Relaxed structures: amorphous As31Ag15Se54

A learned potential made each cell by melting and quenching, and DFT then relaxed it at 0 K.

A cell of the glass, with its volume free (15 Ag, 31 As and 54 Se atoms), relaxed in r2SCAN+rVV10:
100
Lattice="13.7602 0 0 0 13.7602 0 0 0 13.7602" pbc="T T T"
Ag 5.662 3.472 0.136
Se 7.694 6.764 0.12
Se 7.128 10.782 0.4
Se 8.318 3.082 0.579
As 0.159 2.387 0.66
Se 3.857 1.518 0.752
Ag 13.182 8.301 1.036
Se 13.402 0.128 1.138
Se 3.423 11.563 1.105
Se 6.019 5.826 1.484
As 9.393 8.065 1.48
As 5.199 9.912 1.633
Se 0.127 5.925 1.715
Se 7.445 0.061 1.842
As 9.86 13.569 1.841
As 11.683 4.895 2.007
Se 13.195 10.492 2.445
Ag 9.526 2.815 2.981
Se 10.167 6.495 3.136
Se 2.534 8.457 3.122
Se 3.476 5.088 3.182
Se 9.592 11.499 3.155
Ag 7.597 5.137 3.423
Se 7.384 1.525 3.713
Se 6.018 10.884 3.679
Se 1.891 2.502 3.789
As 1.561 6.345 3.754
Se 11.848 3.42 3.856
As 11.438 10.299 4.091
Se 4.564 0.057 4.302
As 1.042 9.926 4.345
Se 0.838 0.423 4.393
As 4.191 2.413 4.541
Se 7.264 7.89 4.867
As 2.605 12.642 4.887
Ag 9.743 4.292 5.426
As 7.966 13.504 5.436
Se 13.584 8.211 5.532
Ag 4.133 5.489 5.599
As 5.489 9.323 5.559
Se 10.263 0.4 5.708
Se 12.58 11.711 5.749
Se 7.184 4.371 5.87
Se 11.368 6.045 6.628
Se 1.125 4.944 6.684
As 7.28 6.547 6.928
Se 4.083 2.853 6.962
Se 12.453 2.376 7.212
As 1.676 2.597 7.181
Se 10.368 9.359 7.198
Se 6.848 10.514 7.234
As 9.575 2.119 7.28
As 12.73 9.816 7.255
Se 7.359 0.948 7.381
As 2.281 13.033 7.35
Se 4.989 6.874 7.549
Se 2.062 10.714 7.709
As 12.837 4.643 7.96
Se 4.621 13.297 8.083
As 10.383 7.285 8.555
As 5.016 10.994 8.799
As 11.058 12.565 8.91
As 10.478 1.229 9.43
Se 2.06 8.042 9.427
Se 1.734 2.576 9.58
As 7.272 3.021 9.822
Ag 4.833 5.348 9.8
Se 12.401 7.621 9.815
Ag 12.976 1.953 9.93
Se 10.482 4.55 9.904
Se 2.15 5.732 9.933
Ag 3.891 1.06 10.113
Se 9.076 11.851 10.093
Ag 13.106 10.073 10.243
Ag 2.193 11.074 10.33
Se 13.041 12.664 10.281
Se 7.159 6.688 10.428
Se 6.095 11.88 10.839
Se 8.482 1.206 10.86
Se 3.756 8.672 10.943
As 8.438 4.882 10.966
Se 5.308 3.034 11.12
As 9.345 9.758 11.2
Ag 12.556 5.511 11.442
Se 2.524 13.212 11.802
As 6.806 9.837 11.97
As 1.368 6.051 12.228
Se 12.584 2.988 12.445
Ag 12.259 13.274 12.628
Se 0.563 9.507 12.663
Ag 10.266 1.89 12.931
As 2.217 2.383 12.957
As 2.531 8.203 13
Se 10.627 10.37 13.189
As 9.364 4.913 13.321
Se 9.716 12.951 13.272
As 4.393 13.111 13.265
Se 2.947 4.664 13.446
Se 10.917 7.806 13.411
Ag 0.845 11.9 13.699

A cell of the glass, with its volume free (15 Ag, 31 As and 54 Se atoms), relaxed in r2SCAN+rVV10:
100
Lattice="13.8685 0 0 0 13.8685 0 0 0 13.8685" pbc="T T T"
Se 5.636 6.522 0.296
As 10.67 1.177 0.417
As 2.278 6.473 0.38
Se 2.685 11.868 0.448
As 4.543 8.668 0.52
As 6.489 1.554 0.845
Se 9.209 7.021 0.767
As 2.658 1.086 1.132
Se 0.288 1.253 1.304
As 1.462 10.083 1.469
Se 3.388 3.406 1.566
Se 7.314 3.759 1.565
Se 12.063 9.02 1.844
As 13.07 11.199 1.886
As 7.191 6.845 2.144
As 9.751 9.528 2.31
Se 6.605 9.073 2.645
Se 10.099 1.401 2.732
Se 6.693 0.409 2.824
As 4.109 12.126 2.753
As 9.454 3.741 2.888
Se 9.819 11.816 3.198
Se 3.142 0.459 3.441
As 13.727 4.852 3.444
Se 2.559 10.535 3.606
Ag 0.412 0.216 3.741
As 3.36 6.111 3.701
Se 13.834 7.142 4.096
Ag 5.917 2.484 4.18
Se 13.494 11.63 4.27
As 2.01 4.115 4.527
Se 5.396 5.078 4.452
Se 9.447 8.535 4.598
Se 8.506 3.655 5.051
Ag 6.212 8.808 5.125
As 11.211 11.757 5.13
Se 5.018 11.399 5.158
Se 12.208 4.462 5.275
Ag 9.894 5.95 5.361
As 12.149 1.99 5.464
Se 3.218 7.737 5.482
Se 11.362 9.375 5.63
As 6.56 13.042 5.835
Se 0.459 1.459 6.029
Ag 7.186 5.902 6.271
As 1.044 7.223 6.312
Se 9.136 0.818 6.694
Ag 4.162 4.464 6.848
Se 1.489 4.86 6.75
Se 5.824 2.442 7.004
Se 7.869 11.377 6.997
Se 4.98 0.253 7.427
Se 2.211 11.77 7.372
Se 6.466 8.119 7.534
Se 10.862 2.125 7.602
Se 9.542 6.782 7.898
As 9.647 12.696 7.944
As 4.608 6.769 8.217
As 4.054 10.452 8.167
Se 11.552 5.842 8.691
As 13.234 13.559 8.827
Se 2.947 8.475 8.985
Se 13.015 9.961 8.982
Ag 7.866 5.161 9.144
As 1.326 1.234 9.184
Ag 5.49 3.568 9.271
As 0.804 11.629 9.327
Se 13.535 3.024 9.447
Ag 6.044 13.548 9.795
Se 9.167 2.885 9.897
Se 8.618 13.354 10.073
Se 7.987 9.592 10.242
Se 5.498 5.919 10.277
Se 1.035 4.661 10.445
Se 4.459 11.512 10.408
As 13.72 8.565 10.888
As 9.64 11.286 10.867
As 5.68 9.48 11.031
Se 12.091 13.537 10.964
As 11.263 5.892 11.11
Ag 11.65 2.285 11.244
Se 5.607 1.903 11.29
Se 2.125 0.919 11.398
Se 8.878 6.202 11.363
Se 11.466 8.241 11.63
Ag 1.946 12.137 11.684
As 7.787 2.657 11.799
Se 3.139 7.928 12.49
Se 0.309 10.2 12.561
As 0.668 3.889 12.712
Ag 8.667 8.636 12.691
Ag 13.794 0.222 12.822
Ag 12.065 11.562 13.026
Se 8.346 0.655 13.187
As 3.106 4.362 13.214
Se 9.516 11.345 13.238
Se 6.176 10.096 13.287
Ag 8.526 4.657 13.377
Se 11.05 3.353 13.572
Se 13.862 6.039 13.645

A cell of the glass, with its volume free (15 Ag, 31 As and 54 Se atoms), relaxed in r2SCAN+rVV10:
100
Lattice="13.6755 0 0 0 13.6755 0 0 0 13.6755" pbc="T T T"
Se 11.036 2.572 0.006
Se 4.469 0.427 0.119
Ag 13.185 3.766 0.141
Se 9.287 9.196 0.326
Ag 11.046 11.075 0.377
Se 6.046 3.951 0.626
Ag 3.407 2.9 0.722
As 7.314 5.99 0.807
Se 1.51 4.793 1.189
As 4.198 6.717 1.178
Se 2.934 8.802 1.49
Ag 7.723 2.127 1.764
Se 9.897 4.789 2.068
As 11.94 6.137 2.061
Se 12.983 10.747 2.2
As 0.115 0.963 2.352
Ag 7.492 9.254 2.389
Se 8.248 11.704 2.353
Se 10.784 0.222 2.556
Se 6.507 7.013 2.85
Se 2.457 1.681 2.956
Se 10.682 7.945 3.139
Se 5.726 0.617 3.394
As 0.422 12.47 3.648
As 3.491 13.205 3.56
Se 0.364 7.601 3.713
Se 3.563 9.614 3.703
As 13.061 2.735 3.973
As 10.173 11.986 3.983
Se 10.866 1.919 4.247
As 5.57 3.804 4.173
Se 3.173 5.966 4.177
As 12.384 9.341 4.154
As 6.799 12.306 4.224
Se 7.899 3.165 4.319
As 9.114 5.342 4.377
Ag 5.974 9.45 4.981
As 2.324 7.996 5.132
Se 8.529 9.404 5.339
Se 8.654 13.318 5.419
Ag 12.982 6.039 5.492
Se 12.697 12.537 5.498
Ag 2.058 4.094 5.577
As 5.389 5.717 5.719
Se 10.952 4.493 5.751
Se 0.689 1.936 5.934
Se 3.335 13.377 5.951
Se 4.733 3.488 6.43
Ag 4.091 11.083 6.694
Ag 1.326 11.892 6.72
Se 7.713 5.9 7.162
Se 4.579 8.682 7.22
Se 0.434 9.44 7.171
Se 10.979 7.862 7.383
Se 0.947 5.611 7.51
Se 6.852 12.274 7.512
As 9.003 9.334 7.627
Se 10.623 11.237 7.792
As 13.564 2.349 8.225
Se 8.854 2.598 8.199
Ag 10.308 5.375 8.261
As 6.103 0.692 8.441
As 6.989 4.177 8.607
As 1.635 7.745 8.583
Se 2.194 1.985 8.74
As 12.211 9.476 8.736
Se 12.543 0.273 9.168
Se 5.007 12.343 9.182
Ag 13.005 4.817 9.328
Se 4.13 6.283 9.624
As 5.021 8.532 9.637
Se 0.63 12.425 9.569
As 8.275 0.814 9.703
Se 13.609 7.341 10.24
Ag 10.627 12.107 10.24
Se 3.117 9.85 10.409
Se 4.658 2.823 10.73
As 2.316 3.41 10.671
Se 10.899 4.737 10.747
Se 7.555 5.3 10.731
Se 9.995 8.286 10.764
Se 8.163 11.463 10.813
As 10.59 2.439 11.364
As 5.288 5.15 11.582
As 8.071 2.264 11.741
As 13.623 11.404 11.752
As 2.972 0.042 11.997
Ag 1.735 8.3 12
As 7.797 9.496 12.027
As 6.453 12.926 12.303
Se 1.448 1.933 12.391
Se 11.852 12.843 12.37
As 10.091 7.138 12.793
Ag 3.615 10.293 12.974
Se 2.48 6.049 13.097
Se 5.732 7.487 13.129
Se 8.328 0.458 13.416
Se 1.677 12.185 13.362
Se 12.387 7.084 13.534
Se 6.098 10.926 13.567

A cell of the glass, with its volume free (15 Ag, 31 As and 54 Se atoms), relaxed in r2SCAN+rVV10:
100
Lattice="13.7291 0 0 0 13.7291 0 0 0 13.7291" pbc="T T T"
Se 12.956 7.11 0.172
As 6.577 7.515 0.476
Se 3.262 9.378 0.697
Se 4.584 2.732 0.814
Se 4.65 12.767 0.805
As 8.871 1.628 0.956
Se 8.13 5.693 0.951
Se 4.503 6.284 1.081
As 12.538 10.537 1.077
Ag 8.942 11.379 1.077
Se 1.619 4.445 1.431
Se 1.316 1.143 1.832
As 2.917 11.509 1.891
As 12.551 2.137 2.01
Ag 10.731 5.418 2.133
Se 7.833 13.487 2.084
Ag 10.022 8.538 2.366
Se 11.1 11.914 2.46
Ag 5.487 4.35 2.571
Se 10.013 2.842 2.718
Se 13.359 4.365 2.718
As 3.848 8.082 2.68
Se 7.603 9.338 3.033
As 1.462 7.431 3.229
As 0.48 13.2 3.341
Ag 8.168 6.624 3.533
Se 11.944 7.446 3.772
Se 4.383 11.443 3.793
Se 6.603 2.56 4.015
Se 12.381 0.908 4.07
Se 1.097 9.596 4.134
Ag 11.953 10.061 4.219
As 4.54 1.335 4.295
Se 5.616 6.17 4.318
Ag 7.939 0.008 4.684
As 7.708 10.816 4.879
As 10.346 6.305 5.144
Se 1.981 13.537 5.231
Se 2.041 6.207 5.305
Se 11.465 4.199 5.397
Ag 3.473 9.709 5.421
As 1.344 2.121 5.572
Se 5.582 13.489 5.776
Se 9.759 10.105 5.881
Se 3.625 2.852 5.979
Se 9.907 0.309 6.338
Se 9.364 3.655 6.343
As 6.013 9.453 6.279
Se 12.852 11.723 6.392
As 6.406 5.514 6.477
As 0.629 7.438 6.765
Se 7.476 7.652 6.922
As 10.56 11.987 7.286
Se 10.679 6.955 7.508
Se 2.089 9.35 7.597
Se 0.46 2.076 7.84
Ag 4.786 0.985 8.06
Se 4.562 5.605 8.053
Se 6.721 2.578 8.248
As 9.542 5.026 8.432
Se 5.877 10.576 8.419
Ag 9.062 1.215 8.559
Se 1.003 5.847 8.551
As 13.636 11.546 8.682
Se 11.355 3.611 9.142
Se 2.808 13.392 9.075
As 8.061 9.854 9.247
As 2.214 2.129 9.52
As 6.217 4.565 9.543
As 3.247 8.643 9.627
Se 11.901 9.958 9.571
Se 12.25 13.373 9.569
Se 8.712 12.102 9.714
As 1.106 7.497 10.327
As 4.108 12.166 10.747
Se 10.302 6.719 10.837
As 11.999 5.047 10.981
As 11.054 11.773 10.958
Se 8.81 1.664 11.055
Se 2.443 10.43 11.076
Se 4.58 4.065 11.215
Se 0.753 2.322 11.334
Ag 12.47 8.298 11.562
As 8.014 9.205 11.717
Se 5.763 0.766 11.808
As 11.086 1.707 11.764
Se 6.301 7.51 11.793
Se 2.341 6.432 12.074
Ag 8.139 13.065 12.217
As 3.575 0.038 12.64
As 6.106 3.004 12.77
Se 13.433 11.672 12.843
Se 11.156 3.819 12.935
Ag 0.755 0.333 13.102
As 0.495 5.195 13.085
Se 6.978 10.897 13.052
Ag 0.883 9.16 13.307
Ag 10.154 6.933 13.539
Se 10.705 0.307 13.718
Se 10.534 9.678 13.654

A cell of the glass, with its volume free (15 Ag, 31 As and 54 Se atoms), relaxed in r2SCAN+rVV10:
100
Lattice="13.7985 0 0 0 13.7985 0 0 0 13.7985" pbc="T T T"
Se 0.075 7.894 0.06
Ag 10.562 1.135 0.633
As 4.667 7.924 0.595
Se 6.353 13.249 0.667
Ag 4.451 11.464 0.897
Se 7.005 8.443 1.022
As 11.801 7.253 1.059
Se 13.354 0.652 1.427
Se 10.857 9.462 1.368
Se 9.945 12.513 1.459
Se 3.914 5.772 1.62
Se 12.757 4.014 1.719
Se 2.993 13.793 1.745
Ag 1.54 6.866 1.985
Se 7.305 5.041 2.231
Se 3.555 9.366 2.164
As 0.921 12.719 2.491
As 8.071 13.128 2.544
As 10.565 4.399 2.583
Se 5.3 2.316 2.683
As 6.979 7.281 3.124
Se 12.343 10.193 3.05
Se 10.108 2.167 3.168
As 13.344 2.145 3.299
Se 1.771 3.301 3.417
As 5.269 4.599 3.389
Ag 5.404 10.228 3.708
As 3.125 1.278 3.818
Se 9.254 7.621 3.812
Se 7.914 11.024 3.898
Ag 7.584 1.61 3.977
Se 0.515 7.01 4.376
Se 0.855 13.717 4.664
Se 11.44 5.27 4.764
As 1.833 8.967 4.836
As 12.257 8.587 4.852
Se 5.155 12.848 4.879
Se 7.928 4.104 5.647
Ag 12.099 3.048 5.791
As 9.377 6.179 5.796
As 10.651 13.471 5.892
Ag 1.353 3.369 6.033
Se 13.759 10.026 6.031
As 7.076 11.916 5.992
Se 3.286 7.596 6.241
As 5.109 9.138 6.204
Se 8.3 0.21 6.332
Se 4.364 3.05 6.305
Se 10.223 9.885 6.503
As 3.41 13.511 6.607
Se 6.883 7.773 6.732
As 5.903 4.968 6.838
Se 2.598 11.304 7.126
Ag 9.635 3.204 7.448
Se 11.444 1.298 7.466
As 11.333 11.736 7.599
Se 1.589 1.601 7.981
Ag 10.829 7.675 8.023
Se 13.535 7.152 8.148
As 0.172 4.763 8.182
Ag 8.408 9.31 8.212
Se 4.897 0.123 8.545
Ag 4.579 10.654 8.47
As 3.77 2.371 8.565
Se 6.831 4.361 8.938
Se 10.332 5.095 9.201
Ag 1.065 11.26 9.229
Se 9.859 12.202 9.443
As 12.189 3.665 9.671
Se 6.733 10.685 9.683
Se 1.838 5.01 9.907
Se 4.865 7.551 9.871
Se 13.327 13.21 9.85
Se 11.773 9.349 10.347
Se 8.475 7.65 10.401
Se 1.606 8.991 10.393
Ag 3.416 12.817 10.395
As 5.112 5.227 10.503
As 13.423 7.588 10.634
As 2.193 2.883 11.115
As 6.408 8.841 11.195
As 11.432 12.669 11.31
Ag 9.063 4.416 11.421
As 7.916 1.076 11.511
Se 5.471 1.792 11.621
As 1.237 13.449 11.603
Se 10.843 1.109 11.807
Se 12.649 4.369 11.924
As 9.927 8.892 11.882
Se 4.162 10.875 12.008
Se 0.061 2.266 12.06
Se 6.6 5.485 12.337
Se 7.54 12.661 12.576
As 2.176 9.797 12.674
Se 10.403 6.78 12.938
Se 3.032 4.005 13.017
Ag 1.12 5.687 13.144
Se 0.658 11.683 13.087
Se 8.361 2.588 13.319
As 5.838 3.341 13.371

A cell of the glass, with its volume free (15 Ag, 31 As and 54 Se atoms), relaxed in r2SCAN+rVV10:
100
Lattice="13.7376 0 0 0 13.7376 0 0 0 13.7376" pbc="T T T"
Se 7.328 0.335 0.13
Se 0.552 3.731 0.099
Ag 3.09 4.245 0.052
Ag 6.206 11.742 0.191
Ag 7.459 3.029 0.435
Se 13.057 7.748 0.514
As 10.403 11.887 0.46
Se 2.921 11.401 0.597
Se 4.433 0.995 1.247
As 4.609 8.213 1.274
Se 9.016 7.104 1.51
As 11.745 6 1.633
As 8.504 9.414 1.608
As 10.341 1.54 1.672
As 1.052 10.467 1.657
Ag 1.505 6.712 1.944
As 5.675 6.002 1.96
Se 2.268 1.361 2.14
As 8.546 13.589 2.143
Se 9.361 3.605 2.235
Se 13.672 4.448 2.254
Se 10.821 10.442 2.368
Se 3.505 5.047 2.492
Ag 4.577 11.549 2.517
As 5.702 2.467 2.773
Se 0.39 12.142 3.25
Se 2.179 8.976 3.307
Se 11.784 0.811 3.517
Se 7.258 8.999 3.717
As 2.477 13.305 3.745
Se 12.034 7.072 3.782
Se 7.287 0.964 3.862
Se 6.468 11.211 4.149
Ag 10.131 12.226 4.248
Ag 8.859 3.336 4.73
Se 10.228 5.937 4.834
Se 4.642 1.774 4.872
As 0.495 9.433 4.982
As 2.531 2.894 5.092
Ag 4.289 10.447 5.294
As 11.103 1.999 5.506
Se 1.396 0.775 5.565
Se 13.093 3.377 5.694
Se 10.322 9.707 5.824
Se 0.837 7.201 5.982
As 9.11 7.664 6.236
Se 12.388 12.269 6.173
Se 4.442 7.738 6.326
Se 8.967 13.391 6.532
Se 7.597 4.655 6.643
Se 1.952 10.511 6.596
Ag 8.071 2.062 7.045
As 12.127 5.085 7.121
Se 3.455 3.504 7.328
As 11.115 0.211 7.36
Se 5.435 13.391 7.43
As 12.028 10.262 7.54
As 2.376 8.161 7.555
Se 7.251 9.944 7.572
As 6.109 7.816 8.142
As 2.197 5.387 8.239
Se 10.163 7.141 8.347
As 5.29 11.196 8.335
Se 10.716 3.533 8.362
As 8.827 5.049 8.696
Se 0.771 0.371 8.771
As 6.638 0.965 9.07
Ag 2.964 1.632 9.101
Se 0.016 4.929 9.082
Se 10.967 11.274 9.379
Ag 8.991 9.622 9.754
Se 4.625 8.607 9.898
Ag 0.049 2.529 10.05
Se 5.34 5.133 10.099
Se 7.988 13.119 10.167
Se 2.836 11.498 10.388
As 3.024 5.5 10.568
As 6.407 11.391 10.557
As 0.697 12.674 10.649
Se 4.918 1.179 10.788
Se 7.962 7.432 10.788
Se 0.036 8.564 10.827
Se 2.428 3.371 11.432
As 5.743 7.136 11.55
Ag 11.555 9.6 11.487
Se 11.803 1.627 11.589
Se 11.502 5.766 11.569
As 4.555 12.679 11.703
Se 8.854 3.68 11.952
As 13.731 6.575 12.165
Ag 2.184 9.584 12.155
Se 1.478 0.31 12.482
Se 9.414 10.271 12.696
As 11.064 3.666 12.811
Ag 8.905 6.172 12.887
Se 12.604 12.05 13.253
Se 3.051 7.416 13.378
As 13.087 0.72 13.488
Se 5.667 4.833 13.61
Se 6.248 9.175 13.588
